Relaxed point defects in Cu3PSe2S2 (Pmn21)

Each is one defect in a periodic cell, named by the atoms that it adds and removes. Nearby atoms may have rearranged, and its site needn't be the most stable one. Unless it was free, the lattice is the bulk crystal's, which may come from another functional.

Ni in place of one Cu atom (Cu23NiP8S16Se16, charge +1, atomic moments summing to 1.8 μB), loosely relaxed in r2SCAN:
64
Lattice="7.3707 6.5095 -6.2376 7.3707 -6.5095 -6.2376 -7.3707 6.5095 -6.2376" pbc="T T T"
P 7.369 5.36 -15.631
S 5.649 4.328 -14.99
S 9.088 4.328 -14.988
Se 3.675 7.669 -14.784
Cu 1.844 4.257 -12.683
Cu 5.491 4.296 -12.726
Cu 9.247 4.298 -12.724
Cu 1.836 10.816 -12.704
Cu 7.37 1.095 -12.476
P 3.682 1.158 -12.549
P 11.058 1.158 -12.548
P 3.674 7.704 -12.537
S 5.389 2.195 -11.86
S 9.351 2.195 -11.861
S 1.923 2.158 -11.816
Se 3.67 5.588 -11.797
S 1.948 8.711 -11.849
Se 7.369 5.341 -11.688
Se -0.002 5.377 -11.662
Se -0.002 11.949 -11.7
Cu -1.831 2.227 -9.573
Cu 1.825 2.229 -9.573
Cu 5.548 2.204 -9.609
Cu 9.188 2.206 -9.61
Cu -1.819 8.726 -9.593
Cu 1.814 8.727 -9.594
P 7.369 -1.195 -9.415
Cu 3.691 -1.091 -9.371
Cu 11.046 -1.091 -9.371
P -0.002 5.318 -9.409
P 7.369 5.254 -9.438
Cu 3.686 5.409 -9.381
S 5.648 -2.196 -8.72
S 9.09 -2.196 -8.718
Se 7.369 0.899 -8.672
S -1.728 4.328 -8.723
S 1.726 4.328 -8.721
S 5.633 4.303 -8.736
S 9.105 4.303 -8.734
Se -0.002 7.419 -8.653
Se -0.002 0.929 -8.648
Se -3.691 7.664 -8.565
Se 3.685 7.664 -8.565
Se 3.69 1.16 -8.546
Cu -1.86 4.28 -6.471
Cu 1.853 4.28 -6.469
Cu 5.529 4.305 -6.468
Cu 5.523 -2.254 -6.448
Ni 7.369 -5.335 -6.28
Cu 7.37 1.108 -6.256
P 3.694 1.194 -6.299
Cu -0.002 1.09 -6.235
S 5.447 -4.35 -5.577
Se 3.699 -0.922 -5.559
S -1.966 2.18 -5.607
S 1.963 2.179 -5.608
S 5.42 2.201 -5.61
Se 3.678 5.583 -5.551
Se -3.682 5.583 -5.55
Se -0.003 5.349 -5.428
Cu -1.803 2.206 -3.348
Cu 1.798 2.207 -3.349
Cu 3.682 -1.101 -3.141
Se -0.002 0.857 -2.43

Ni in place of one Cu atom (Cu23NiP8S16Se16, charge +3, atomic moments summing to 1.8 μB), loosely relaxed in r2SCAN:
64
Lattice="7.3707 6.5095 -6.2376 7.3707 -6.5095 -6.2376 -7.3707 6.5095 -6.2376" pbc="T T T"
P 7.368 5.351 -15.638
S 5.651 4.328 -14.997
S 9.086 4.328 -14.996
Se 3.678 7.676 -14.803
Cu 1.863 4.267 -12.68
Cu 5.473 4.302 -12.724
Cu 9.267 4.304 -12.724
Cu 1.856 10.825 -12.696
P 3.681 1.17 -12.559
P 11.057 1.171 -12.559
Cu 7.369 1.089 -12.472
Cu -0.002 7.608 -12.47
P 3.675 7.702 -12.534
S 5.387 2.194 -11.866
S 9.351 2.195 -11.868
S 1.952 8.711 -11.852
S 1.921 2.156 -11.825
Se 3.671 5.587 -11.785
Se 7.369 5.327 -11.707
Se -0.002 5.364 -11.677
Se -0.003 11.941 -11.725
Cu -1.815 2.221 -9.573
Cu 1.809 2.22 -9.572
Cu 5.561 2.192 -9.607
Cu 9.174 2.191 -9.608
Cu -1.805 8.714 -9.585
Cu 1.801 8.716 -9.586
P 7.369 5.253 -9.453
P 7.369 -1.201 -9.414
Cu 3.689 -1.088 -9.354
Cu 11.049 -1.087 -9.355
P -0.001 5.321 -9.418
Cu 3.687 5.414 -9.37
S 5.647 -2.193 -8.725
S 9.091 -2.193 -8.724
Se 7.368 0.905 -8.655
S -1.725 4.331 -8.727
S 1.723 4.331 -8.726
S 5.638 4.304 -8.741
S 9.1 4.303 -8.74
Se -0.003 0.93 -8.636
Se 3.688 1.167 -8.565
Se -0.001 7.425 -8.646
Se -3.696 7.674 -8.582
Se 3.692 7.673 -8.582
Cu -1.876 4.292 -6.46
Cu 1.871 4.293 -6.46
Cu 5.508 4.317 -6.458
Cu 5.503 -2.243 -6.444
Ni 7.369 -5.35 -6.282
P 3.693 1.192 -6.296
Cu -0.002 1.079 -6.215
S 5.448 -4.354 -5.587
S -1.967 2.18 -5.609
S 1.963 2.18 -5.61
S 5.416 2.202 -5.614
Se 3.698 -0.922 -5.546
Se -3.685 5.586 -5.542
Se 3.68 5.587 -5.543
Se -0.002 5.345 -5.445
Cu -1.78 2.197 -3.339
Cu 1.776 2.199 -3.339
Cu 3.681 -1.097 -3.13
Se -0.001 0.857 -2.41

Ni in place of one Cu atom (Cu23NiP8S16Se16, atomic moments summing to 1 μB), loosely relaxed in r2SCAN:
64
Lattice="7.3707 6.5095 -6.2376 7.3707 -6.5095 -6.2376 -7.3707 6.5095 -6.2376" pbc="T T T"
P 7.4 5.322 -15.67
S 9.101 4.308 -14.958
S 5.658 4.37 -14.959
Se 3.701 7.675 -14.784
Cu 1.852 4.287 -12.714
Cu 5.502 4.292 -12.708
Cu 9.23 4.287 -12.707
Cu 1.865 10.8 -12.717
Cu 0.011 1.116 -12.466
Cu 7.371 1.096 -12.5
P 3.683 1.189 -12.537
P 11.051 1.191 -12.532
P 3.688 7.701 -12.531
S 5.41 2.191 -11.851
S 1.959 2.203 -11.812
S 9.327 2.187 -11.84
Se 3.675 5.606 -11.778
S 1.962 8.7 -11.849
Se -0.014 5.362 -11.676
Se 7.364 5.358 -11.66
Se 0 11.866 -11.675
Cu -1.786 2.213 -9.576
Ni 1.835 2.217 -9.589
Cu 5.509 2.21 -9.594
Cu 9.192 2.209 -9.583
Cu 1.832 8.722 -9.597
Cu -1.832 8.776 -9.579
P 7.36 -1.185 -9.412
Cu 3.685 -1.103 -9.383
Cu 11.041 -1.082 -9.378
P -0.018 5.335 -9.429
P 7.365 5.32 -9.407
Cu 3.628 5.382 -9.357
S 5.64 -2.191 -8.728
S 9.089 -2.178 -8.726
Se 7.35 0.918 -8.673
Se 0.055 0.956 -8.67
S -1.736 4.331 -8.737
S 1.673 4.27 -8.718
S 5.639 4.317 -8.73
S 9.094 4.317 -8.73
Se -0.006 7.43 -8.672
Se 3.644 1.147 -8.571
Se -3.688 7.684 -8.551
Se 3.686 7.644 -8.546
Cu 5.492 -2.222 -6.475
Cu -1.858 4.286 -6.486
Cu 1.86 4.299 -6.474
Cu 5.508 4.285 -6.48
Cu 0.009 1.103 -6.256
Cu 7.366 1.106 -6.257
P 3.675 1.201 -6.285
S 5.401 -4.317 -5.6
S -1.958 2.191 -5.605
S 1.956 2.202 -5.596
S 5.409 2.196 -5.602
Se -3.683 5.599 -5.557
Se 3.679 -0.897 -5.549
Se 3.687 5.604 -5.55
Se -0.007 5.356 -5.425
Cu -1.824 2.218 -3.35
Cu 1.813 2.23 -3.349
Cu 3.672 -1.082 -3.128
Se 0 0.905 -2.417

Ni in place of one Cu atom (Cu23NiP8S16Se16, charge +2, atomic moments summing to 2.6 μB), loosely relaxed in r2SCAN:
64
Lattice="7.3707 6.5095 -6.2376 7.3707 -6.5095 -6.2376 -7.3707 6.5095 -6.2376" pbc="T T T"
P 7.369 5.363 -15.627
S 5.651 4.329 -14.995
S 9.086 4.329 -14.993
Se 3.677 7.673 -14.79
Cu 1.851 4.257 -12.684
Cu 5.48 4.298 -12.726
Cu 9.258 4.3 -12.725
Cu 1.849 10.82 -12.698
P 3.682 1.172 -12.554
P 11.057 1.172 -12.554
Cu 7.37 1.092 -12.477
P 3.673 7.702 -12.543
S 5.39 2.194 -11.86
S 9.35 2.194 -11.862
S 1.924 2.155 -11.817
Se 3.669 5.588 -11.795
S 1.95 8.71 -11.848
Se 7.369 5.332 -11.695
Se -0.002 5.368 -11.667
Se -0.003 11.941 -11.712
Cu -1.829 2.229 -9.573
Cu 1.823 2.23 -9.573
Cu 5.552 2.204 -9.608
Cu 9.183 2.204 -9.609
Cu -1.814 8.719 -9.588
Cu 1.808 8.722 -9.589
P 7.369 -1.193 -9.405
Cu 3.692 -1.09 -9.365
Cu 11.046 -1.089 -9.366
P -0.002 5.317 -9.411
P 7.369 5.258 -9.441
Cu 3.686 5.409 -9.385
S 5.649 -2.196 -8.725
S 9.09 -2.197 -8.723
Se 7.369 0.904 -8.666
S -1.726 4.33 -8.724
S 1.723 4.33 -8.722
S 5.637 4.306 -8.738
S 9.101 4.306 -8.737
Se -0.001 7.424 -8.652
Se -0.002 0.934 -8.645
Se 3.689 1.163 -8.552
Se -3.692 7.664 -8.572
Se 3.686 7.664 -8.572
Cu -1.867 4.285 -6.462
Cu 1.861 4.285 -6.46
Cu 5.517 4.31 -6.461
Cu 5.517 -2.254 -6.449
Ni 7.369 -5.345 -6.279
P 3.694 1.193 -6.305
Cu -0.002 1.08 -6.231
Cu 7.369 1.099 -6.247
S 5.445 -4.354 -5.579
Se 3.7 -0.921 -5.556
S -1.968 2.178 -5.607
S 1.964 2.178 -5.608
S 5.418 2.201 -5.61
Se -3.683 5.585 -5.546
Se 3.678 5.585 -5.547
Se -0.003 5.349 -5.433
Cu -1.796 2.197 -3.343
Cu 1.791 2.199 -3.344
Cu 3.682 -1.101 -3.146
Se -0.002 0.864 -2.417

Ni in place of one Cu atom (Cu59NiP20S40Se40, charge -1), relaxed in r2SCAN:
160
Lattice="14.7415 0 0 7.3707 -6.5095 -12.4753 7.3707 13.019 -6.2376" pbc="T T T"
Se 18.438 5.597 -18.023
Se 25.805 5.586 -18.017
Se 14.748 5.372 -17.882
Se 22.113 5.359 -17.896
Cu 12.905 2.207 -15.832
Cu 16.561 2.235 -15.838
Cu 20.285 2.224 -15.831
Cu 23.935 2.222 -15.838
P 22.104 5.329 -15.645
P 14.71 5.364 -15.624
Cu 18.401 5.426 -15.607
Cu 25.79 5.398 -15.6
S 12.98 4.294 -14.962
S 16.448 4.328 -14.973
S 20.37 4.329 -14.972
S 23.832 4.317 -14.965
Se 14.74 0.931 -14.904
Se 22.11 0.932 -14.899
Se 22.108 7.442 -14.904
Se 14.868 7.513 -14.948
Se 11.044 1.138 -14.775
Se 18.42 1.154 -14.78
Se 18.366 7.695 -14.827
Se 25.827 7.663 -14.782
Cu 9.219 -2.241 -12.705
Cu 12.878 -2.226 -12.712
Cu 16.603 -2.216 -12.712
Cu 20.258 -2.225 -12.711
Cu 12.878 4.284 -12.715
Cu 16.6 4.307 -12.725
Cu 20.243 4.296 -12.721
Cu 23.974 4.298 -12.714
Cu 14.752 7.626 -12.55
P 18.442 7.698 -12.557
Cu 14.744 -5.401 -12.49
Cu 22.152 -5.379 -12.451
P 11.029 -5.296 -12.521
P 18.437 -5.32 -12.524
Cu 14.741 1.112 -12.486
Cu 22.112 1.111 -12.481
P 11.056 1.178 -12.525
P 18.423 1.189 -12.53
Cu 22.11 7.623 -12.489
P 11.064 7.696 -12.535
S 12.792 -4.321 -11.851
S 16.699 2.205 -11.854
S 12.793 8.702 -11.855
S 16.717 8.701 -11.855
S 24.075 8.705 -11.854
S 16.704 -4.317 -11.847
S 20.16 -4.315 -11.839
Se 11.049 -0.934 -11.788
Se 18.429 -0.924 -11.785
S 9.333 2.197 -11.848
S 12.783 2.193 -11.842
S 20.15 2.2 -11.848
Se 11.058 5.586 -11.78
Se 18.426 5.587 -11.785
S 20.168 8.71 -11.836
S 9.323 -4.286 -11.748
Se 14.738 -1.148 -11.658
Se 22.108 -1.142 -11.657
Se 14.736 5.38 -11.677
Se 22.109 5.362 -11.659
Cu 12.892 -4.294 -9.596
Cu 16.58 -4.299 -9.594
Cu 20.354 -4.306 -9.586
Ni 9.246 -4.218 -9.605
Cu 9.199 2.216 -9.598
Cu 12.911 2.213 -9.59
Cu 16.564 2.221 -9.604
Cu 20.286 2.217 -9.597
Cu 9.2 8.733 -9.603
Cu 12.926 8.725 -9.605
Cu 16.575 8.729 -9.61
Cu 20.299 8.733 -9.588
P 7.384 -1.193 -9.402
P 14.733 -1.19 -9.407
Cu 11.034 -1.132 -9.377
Cu 18.42 -1.112 -9.369
P 14.737 5.329 -9.424
P 22.111 5.326 -9.409
Cu 11.053 5.403 -9.367
Cu 18.423 5.403 -9.376
S 9.11 -2.259 -8.763
S 13.01 -2.199 -8.727
S 16.466 -2.198 -8.729
S 20.374 -2.19 -8.74
Se 7.372 0.937 -8.67
Se 14.742 0.927 -8.664
S 9.098 4.313 -8.727
S 13.012 4.316 -8.733
S 16.464 4.317 -8.734
S 20.382 4.318 -8.73
Se 14.749 7.439 -8.668
Se 22.121 7.438 -8.66
S 9.095 10.826 -8.724
S 13.015 10.825 -8.738
S 16.466 10.822 -8.732
S 20.385 10.832 -8.722
Se 11.053 1.131 -8.54
Se 18.423 1.151 -8.542
Se 11.061 7.664 -8.54
Se 18.431 7.662 -8.541
Cu 5.521 -2.223 -6.49
Cu 9.236 -2.229 -6.52
Cu 12.887 -2.221 -6.474
Cu 16.606 -2.212 -6.478
Cu 9.236 4.293 -6.476
Cu 12.882 4.287 -6.48
Cu 16.603 4.298 -6.482
Cu 20.251 4.288 -6.479
Cu 9.238 10.825 -6.469
Cu 12.879 10.807 -6.486
Cu 16.607 10.811 -6.481
Cu 20.271 10.807 -6.468
Cu 7.371 1.104 -6.263
P 11.058 1.178 -6.291
P 18.428 1.184 -6.292
Cu 14.738 7.62 -6.251
P 11.054 7.701 -6.29
P 18.428 7.697 -6.293
Cu 14.743 1.111 -6.25
Cu 7.371 7.622 -6.243
Se 11.051 -0.934 -5.551
S 5.416 2.194 -5.611
S 9.332 2.192 -5.613
S 12.785 2.194 -5.606
S 16.702 2.198 -5.613
S 9.33 8.717 -5.613
S 12.782 8.712 -5.609
S 16.701 8.708 -5.613
S 20.154 8.709 -5.607
Se 18.436 -0.928 -5.546
Se 11.06 5.586 -5.543
Se 18.428 5.583 -5.543
Se 7.387 -1.157 -5.439
Se 14.746 -1.144 -5.416
Se 7.371 5.361 -5.42
Se 14.741 5.363 -5.422
Cu 5.55 2.212 -3.359
Cu 9.204 2.216 -3.363
Cu 12.934 2.211 -3.353
Cu 16.575 2.216 -3.362
P 7.371 -1.184 -3.186
P 14.742 -1.174 -3.165
P 7.368 5.325 -3.169
P 14.741 5.327 -3.168
Cu 3.681 -1.105 -3.126
Cu 11.053 -1.109 -3.134
Cu 3.676 5.389 -3.126
Cu 11.055 5.4 -3.127
S 5.643 4.311 -2.492
S 9.097 4.31 -2.489
S 13.014 4.315 -2.49
S 16.461 4.305 -2.48
Se 7.379 0.925 -2.43
Se 14.756 0.931 -2.404
Se 3.689 1.153 -2.307
Se 11.064 1.151 -2.301

Au in place of one Cu atom (AuCu23P8S16Se16), relaxed in r2SCAN:
64
Lattice="7.3707 6.5095 -6.2376 7.3707 -6.5095 -6.2376 -7.3707 6.5095 -6.2376" pbc="T T T"
P 7.376 5.288 -15.63
S 5.647 4.306 -14.934
S 9.105 4.305 -14.937
Se 3.683 7.648 -14.783
Au 0.451 0.822 -12.651
Cu 1.881 4.339 -12.731
Cu 5.519 4.275 -12.687
Cu 9.224 4.273 -12.69
Cu 1.906 10.828 -12.74
Cu 7.403 1.061 -12.517
P 3.777 1.211 -12.516
P 11.023 1.224 -12.516
P 3.687 7.703 -12.54
S 1.974 8.712 -11.851
S 5.505 2.174 -11.842
S 9.278 2.181 -11.836
S 2.139 2.3 -11.777
Se 3.699 5.616 -11.771
Se 0.006 5.351 -11.669
Se 7.372 5.36 -11.699
Se -0.055 11.626 -11.626
Cu -1.853 2.226 -9.585
Cu 5.557 2.209 -9.583
Cu 9.204 2.223 -9.578
Cu -1.841 8.734 -9.587
Cu 1.845 8.731 -9.589
Cu 1.839 2.221 -9.545
P 7.368 5.317 -9.458
P 7.37 -1.189 -9.414
Cu 3.686 -1.121 -9.355
Cu 11.061 -1.121 -9.36
P 0.003 5.32 -9.416
Cu 3.684 5.394 -9.358
S 5.652 -2.185 -8.71
S 9.099 -2.19 -8.727
Se -0.005 0.897 -8.696
Se 7.381 0.903 -8.655
S -1.716 4.315 -8.725
S 1.722 4.318 -8.718
S 5.65 4.316 -8.75
S 9.092 4.326 -8.747
Se 0.002 7.415 -8.681
Se 3.694 1.138 -8.544
Se -3.673 7.653 -8.532
Se 3.685 7.653 -8.538
Cu 5.513 -2.234 -6.46
Cu -1.875 4.294 -6.476
Cu 1.87 4.292 -6.467
Cu 5.36 4.273 -6.518
Cu 0.005 1.111 -6.278
P 3.687 1.163 -6.297
Cu 7.371 1.11 -6.241
S 5.315 -4.305 -5.587
S -1.956 2.198 -5.634
S 1.973 2.188 -5.633
S 5.391 2.183 -5.608
Se 3.682 -0.924 -5.535
Se -3.675 5.616 -5.528
Se 3.655 5.626 -5.525
Se -0.004 5.33 -5.425
Cu -1.911 2.279 -3.386
Cu 1.905 2.263 -3.385
Cu 3.691 -1.114 -3.123
Se -0.008 0.943 -2.624

Ag in place of one Cu atom (AgCu23P8S16Se16), relaxed in r2SCAN:
64
Lattice="7.3707 6.5095 -6.2376 7.3707 -6.5095 -6.2376 -7.3707 6.5095 -6.2376" pbc="T T T"
P 7.369 5.274 -15.646
S 5.638 4.298 -14.945
S 9.099 4.298 -14.942
Se 3.677 7.65 -14.784
Cu 1.886 4.34 -12.738
Cu 5.516 4.266 -12.696
Cu 9.221 4.271 -12.693
Cu 1.905 10.776 -12.739
Ag 0.003 1.139 -12.469
Cu 7.369 1.058 -12.516
P 3.75 1.207 -12.522
P 10.989 1.209 -12.519
P 3.689 7.689 -12.539
S 5.483 2.172 -11.839
S 9.254 2.173 -11.844
S 2.142 2.298 -11.792
Se 3.707 5.609 -11.768
S 1.973 8.689 -11.845
Se -0.005 5.335 -11.679
Se 7.368 5.351 -11.698
Se -0.001 11.684 -11.63
Cu -1.843 2.224 -9.567
Cu 1.833 2.224 -9.561
Cu 5.542 2.216 -9.579
Cu 9.189 2.217 -9.585
Cu -1.844 8.72 -9.588
Cu 1.841 8.722 -9.588
P 7.369 5.32 -9.454
P 7.369 -1.185 -9.424
Cu 3.682 -1.12 -9.358
Cu 11.058 -1.118 -9.36
P -0.001 5.319 -9.422
Cu -3.682 5.395 -9.357
Cu 3.682 5.394 -9.358
S 5.648 -2.193 -8.738
S 9.091 -2.192 -8.735
Se -0.004 0.888 -8.692
Se 7.368 0.903 -8.656
S -1.72 4.317 -8.726
S 1.718 4.319 -8.723
S 5.649 4.319 -8.744
S 9.09 4.319 -8.745
Se 0 7.413 -8.68
Se 3.687 1.138 -8.546
Se -3.685 7.653 -8.536
Se 3.679 7.651 -8.533
Cu 5.475 -2.169 -6.504
Cu -1.886 4.299 -6.475
Cu 1.88 4.302 -6.472
Cu 5.462 4.266 -6.501
Cu -0.002 1.109 -6.265
P 3.678 1.182 -6.302
Cu 7.371 1.094 -6.244
S 5.232 -4.213 -5.558
S -1.965 2.199 -5.631
S 1.961 2.199 -5.633
S 5.397 2.178 -5.607
Se 3.662 -0.898 -5.528
Se -3.696 5.616 -5.531
Se 3.693 5.617 -5.535
Se -0.004 5.327 -5.435
Cu -1.883 2.244 -3.379
Cu 1.877 2.247 -3.383
Se -0.001 0.921 -2.591

Ag in place of one Cu atom (AgCu23P8S16Se16, charge -2), loosely relaxed in r2SCAN:
64
Lattice="7.3707 6.5095 -6.2376 7.3707 -6.5095 -6.2376 -7.3707 6.5095 -6.2376" pbc="T T T"
P 7.382 5.029 -15.45
S 5.279 4.322 -14.96
S 9.486 4.322 -14.956
Se 3.689 7.781 -14.787
Cu 1.937 4.337 -12.74
Cu 5.455 4.27 -12.73
Cu 9.3 4.273 -12.725
Cu 1.85 10.771 -12.721
Cu 7.375 1.053 -12.574
P 3.759 1.196 -12.531
P 11 1.198 -12.531
P 3.695 7.702 -12.531
S 5.492 2.169 -11.854
S 9.263 2.167 -11.86
S 2.137 2.273 -11.804
S 1.979 8.689 -11.833
Se 0.011 5.321 -11.697
Se 7.377 5.324 -11.75
Se 3.707 5.637 -11.721
Se 0.01 11.66 -11.517
Cu -1.732 2.178 -9.57
Cu 1.754 2.18 -9.581
Cu 5.639 2.18 -9.602
Cu 9.128 2.181 -9.609
Cu -1.916 8.752 -9.566
Cu 1.941 8.752 -9.568
P 7.382 5.329 -9.489
Cu 3.758 -0.908 -9.436
Cu 11.009 -0.912 -9.444
P 0.01 5.34 -9.433
P 7.381 -1.327 -9.343
Cu -3.67 5.312 -9.313
Cu 3.693 5.309 -9.306
S 5.452 -2.16 -8.741
S 9.312 -2.157 -8.741
Se 0.013 0.804 -8.701
S -1.684 4.303 -8.724
S 1.704 4.301 -8.721
S 5.689 4.301 -8.743
S 9.077 4.3 -8.742
Se 0.012 7.479 -8.74
Se 7.384 0.842 -8.649
Se 3.701 1.277 -8.548
Se -3.693 7.565 -8.536
Se 3.714 7.563 -8.535
Cu 5.46 -2.175 -6.504
Cu -1.837 4.294 -6.463
Cu 1.847 4.292 -6.46
Cu 5.543 4.264 -6.487
Ag 7.373 -5.476 -6.272
Cu 0.007 1.095 -6.333
Cu 7.374 1.087 -6.255
P 3.691 1.196 -6.292
S 5.248 -4.234 -5.558
S -1.951 2.195 -5.626
S 1.964 2.194 -5.622
S 5.406 2.184 -5.592
Se -3.687 5.611 -5.566
Se 3.705 5.61 -5.572
Se 3.685 -0.873 -5.489
Se 0.006 5.346 -5.402
Cu -1.921 2.275 -3.37
Cu 1.933 2.273 -3.364
Se 0.006 0.959 -2.641

Pd in place of one Cu atom (Cu23P8PdS16Se16, charge -1), relaxed in r2SCAN:
64
Lattice="7.3707 6.5095 -6.2376 7.3707 -6.5095 -6.2376 -7.3707 6.5095 -6.2376" pbc="T T T"
P 7.37 5.275 -15.677
S 5.632 4.3 -14.952
S 9.108 4.301 -14.948
Se 3.677 7.655 -14.782
Cu 1.848 4.286 -12.737
Cu 5.491 4.269 -12.707
Cu 9.238 4.27 -12.703
Cu 1.799 10.789 -12.72
Cu 7.371 1.062 -12.511
P 3.72 1.211 -12.514
P 11.021 1.207 -12.511
P 3.681 7.693 -12.533
S 2.071 2.247 -11.806
S 5.472 2.173 -11.842
S 9.269 2.172 -11.846
Se 3.677 5.602 -11.78
S 1.964 8.706 -11.834
Se 7.365 5.321 -11.707
Se -0.004 5.359 -11.676
Se -0.001 11.92 -11.657
Cu -1.837 2.219 -9.572
Cu 1.825 2.217 -9.57
Cu 5.543 2.213 -9.585
Cu 9.19 2.211 -9.591
Cu -1.845 8.723 -9.578
Cu 1.844 8.725 -9.576
P 7.37 5.328 -9.462
P 7.37 -1.201 -9.419
Cu 3.68 -1.107 -9.381
Cu 11.061 -1.109 -9.378
P -0.002 5.314 -9.423
Cu 3.686 5.392 -9.362
S 5.64 -2.202 -8.748
S 9.098 -2.204 -8.744
Se -0.004 0.874 -8.671
Se 7.369 0.893 -8.658
S -1.72 4.311 -8.724
S 1.719 4.312 -8.724
S 5.655 4.313 -8.741
S 9.087 4.311 -8.744
Se -0.001 7.407 -8.675
Se 3.687 1.145 -8.541
Se -3.688 7.647 -8.537
Se 3.686 7.646 -8.534
Cu 5.509 -2.222 -6.505
Cu -1.882 4.283 -6.468
Cu 1.874 4.286 -6.467
Cu 5.567 4.278 -6.479
Pd 7.371 -5.142 -6.273
Cu -0.002 1.075 -6.267
P 3.687 1.186 -6.291
Cu 7.374 1.111 -6.242
S 5.299 -4.261 -5.57
S -1.96 2.181 -5.616
S 1.955 2.182 -5.621
S 5.411 2.195 -5.598
Se -3.705 5.599 -5.555
Se 3.701 5.595 -5.553
Se 3.685 -0.906 -5.545
Se -0.002 5.327 -5.433
Cu -1.832 2.203 -3.36
Cu 1.828 2.204 -3.367
Cu 3.686 -1.118 -3.128
Se 0.001 0.896 -2.475

Pd in place of one Cu atom (Cu23P8PdS16Se16, charge +1), loosely relaxed in r2SCAN:
64
Lattice="7.3707 6.5095 -6.2376 7.3707 -6.5095 -6.2376 -7.3707 6.5095 -6.2376" pbc="T T T"
P 7.347 5.226 -15.632
S 5.603 4.272 -14.963
S 9.102 4.293 -14.957
Se 3.728 7.715 -14.807
Cu 1.903 4.387 -12.762
Cu 5.531 4.261 -12.704
Cu 9.222 4.272 -12.7
Cu 1.846 10.807 -12.696
P 3.727 1.186 -12.597
Cu 7.392 1.099 -12.514
P 11.065 1.193 -12.521
P 3.699 7.717 -12.522
Cu 0.085 1.155 -12.277
S 2.05 2.281 -11.978
S 5.432 2.172 -11.858
S 9.34 2.18 -11.84
Se 3.721 5.624 -11.786
S 1.962 8.702 -11.85
Se 0.01 5.363 -11.679
Se 7.376 5.346 -11.626
Se -0.019 11.848 -11.641
Pd 1.489 1.906 -9.748
Cu -1.842 8.718 -9.675
Cu -1.641 2.178 -9.573
Cu 5.538 2.197 -9.582
Cu 9.19 2.201 -9.568
Cu 1.837 8.709 -9.59
P 7.355 -1.185 -9.445
Cu 3.688 -1.093 -9.382
Cu 11.052 -1.052 -9.368
P 0.022 5.348 -9.424
P 7.37 5.305 -9.386
Cu 3.678 5.427 -9.363
S 9.094 -2.157 -8.767
S -1.711 4.329 -8.756
S 1.704 4.347 -8.752
S 5.644 -2.185 -8.739
Se 7.348 0.929 -8.658
S 5.633 4.31 -8.728
S 9.094 4.305 -8.713
Se -0.027 7.454 -8.696
Se 3.608 1.166 -8.635
Se -3.684 7.669 -8.608
Se 3.7 7.677 -8.538
Se -0.12 0.781 -8.418
Cu 5.518 -2.206 -6.482
Cu -1.871 4.323 -6.506
Cu 1.871 4.332 -6.512
Cu 5.491 4.301 -6.481
Cu 7.376 1.112 -6.252
P 3.65 1.165 -6.318
Cu -0.011 1.16 -6.001
S 5.392 2.183 -5.687
S 5.417 -4.3 -5.599
Se 3.672 -0.916 -5.557
S 1.963 2.235 -5.622
S -1.979 2.25 -5.572
Se -3.7 5.616 -5.57
Se -0.004 5.357 -5.451
Se 3.686 5.608 -5.54
Cu 1.79 2.232 -3.369
Cu -1.764 2.191 -3.303
Cu 3.688 -1.114 -3.125
Se 0.029 0.879 -2.352

Pd in place of one Cu atom (Cu23P8PdS16Se16, atomic moments summing to 0.8 μB), loosely relaxed in r2SCAN:
64
Lattice="7.3707 6.5095 -6.2376 7.3707 -6.5095 -6.2376 -7.3707 6.5095 -6.2376" pbc="T T T"
P 7.34 5.237 -15.622
S 5.605 4.254 -14.962
S 9.094 4.29 -14.954
Se 3.714 7.71 -14.792
Cu 1.915 4.402 -12.775
Cu 5.528 4.261 -12.702
Cu 9.227 4.274 -12.698
Cu 1.849 10.802 -12.695
P 3.715 1.193 -12.604
Cu 7.398 1.097 -12.513
P 11.067 1.19 -12.531
P 3.702 7.718 -12.529
Cu 0.068 1.15 -12.259
S 2.039 2.28 -12.008
S 5.437 2.165 -11.869
S 9.341 2.18 -11.84
Se 3.725 5.626 -11.778
S 1.969 8.699 -11.846
Se 0.018 5.364 -11.682
Se 7.375 5.344 -11.629
Se -0.016 11.843 -11.634
Pd 1.481 2 -9.772
Cu -1.676 2.201 -9.586
Cu 5.497 2.193 -9.603
Cu 9.193 2.2 -9.579
Cu -1.839 8.701 -9.648
Cu 1.85 8.713 -9.59
P 7.356 -1.171 -9.443
Cu 3.686 -1.082 -9.377
Cu 11.057 -1.062 -9.363
P 7.367 5.298 -9.385
P 0.021 5.355 -9.421
Cu 3.682 5.411 -9.359
S 9.088 -2.161 -8.774
S 5.644 -2.175 -8.735
Se 7.34 0.929 -8.672
S -1.708 4.333 -8.749
S 5.635 4.296 -8.724
S 9.092 4.299 -8.711
S 1.703 4.358 -8.745
Se -0.008 7.454 -8.683
Se 3.597 1.176 -8.591
Se -3.685 7.652 -8.61
Se -0.123 0.773 -8.46
Se 3.715 7.671 -8.543
Cu 5.52 -2.205 -6.475
Cu -1.88 4.326 -6.501
Cu 1.877 4.325 -6.504
Cu 5.498 4.287 -6.474
Cu 7.376 1.108 -6.256
P 3.67 1.17 -6.318
Cu -0.001 1.144 -6.041
S 5.405 2.18 -5.655
S 5.412 -4.3 -5.6
S -1.966 2.243 -5.584
S 1.973 2.227 -5.615
Se -3.704 5.623 -5.562
Se 3.678 -0.918 -5.547
Se -0.002 5.354 -5.454
Se 3.695 5.61 -5.537
Cu 1.783 2.219 -3.364
Cu -1.754 2.21 -3.322
Cu 3.688 -1.125 -3.123
Se 0.014 0.868 -2.345
